Relaxed point defects in SiMg4In4Te12 (I-4)

Each is one defect in a periodic cell, named by the atoms that it adds and removes. Nearby atoms may have rearranged, and its site needn't be the most stable one. Unless it was free, the lattice is the bulk crystal's, which may come from another functional.

One interstitial Ag atom (AgIn12Mg12Si3Te36), relaxed in r2SCAN+rVV10 with the lattice free:
64
Lattice="6.2328 -6.224 0 6.227 12.4421 0 9.3493 -9.336 18.7847" pbc="T T T"
Si 6.251 0.003 0.018
Mg 3.134 3.115 0.018
Si 6.254 -6.191 0.055
Mg 3.232 -3.169 0.095
Mg 9.27 3.176 0.095
Si 6.247 6.197 0.055
Te 7.827 -4.897 1.59
Te 4.71 -1.291 1.586
Te 7.792 1.298 1.586
Te 4.675 4.904 1.59
Te 10.925 4.918 1.571
Te 7.804 7.531 1.571
Mg 6.267 -3.094 3.061
Mg 6.234 3.101 3.061
Mg 12.481 3.112 3.051
Te 8 4.765 4.45
Te 10.729 7.684 4.45
Te 8.001 -7.672 4.456
Te 8.016 -1.437 4.461
Te 4.485 1.444 4.461
Te 10.734 1.455 4.456
In 6.252 -6.213 6.122
In 6.251 0.003 6.121
In 12.483 -0.004 6.122
In 3.136 -3.104 6.253
In 9.367 -3.109 6.253
In 9.366 3.111 6.253
Te 11.1 -7.89 7.926
Te 7.633 -4.537 7.927
Te 11.101 -1.681 7.927
Te 7.634 1.673 7.926
Te 13.867 1.672 7.927
Te 11.094 4.553 7.927
Mg 9.384 -6.195 9.324
Mg 9.35 -0.022 9.324
Mg 15.597 0 9.338
Te 11.04 -10.705 10.778
Te 11.048 -4.495 10.815
Te 7.687 -1.722 10.815
Te 13.927 -1.736 10.778
Te 11.033 1.694 10.763
Te 13.928 4.531 10.763
In 6.309 -6.149 12.434
In 12.425 -0.068 12.434
In 9.415 -9.249 12.546
In 12.484 -6.221 12.49
In 15.552 -3.192 12.546
In 9.367 -3.109 12.601
Te 17.187 -1.526 14.154
Te 14.007 1.527 14.154
Te 14.165 -11.08 14.3
Te 10.835 -7.583 14.309
Te 14.132 -4.858 14.309
Te 10.802 -1.362 14.3
Mg 12.568 -9.274 15.697
Mg 12.399 -3.167 15.697
Ag 15.597 0 15.817
Mg 18.714 -3.111 15.886
Te 14.323 -13.986 17.242
Te 16.877 -4.679 17.242
Te 14.317 -7.75 17.257
Te 10.65 -4.691 17.257
Te 10.908 -10.794 17.374
Te 14.059 -1.647 17.374
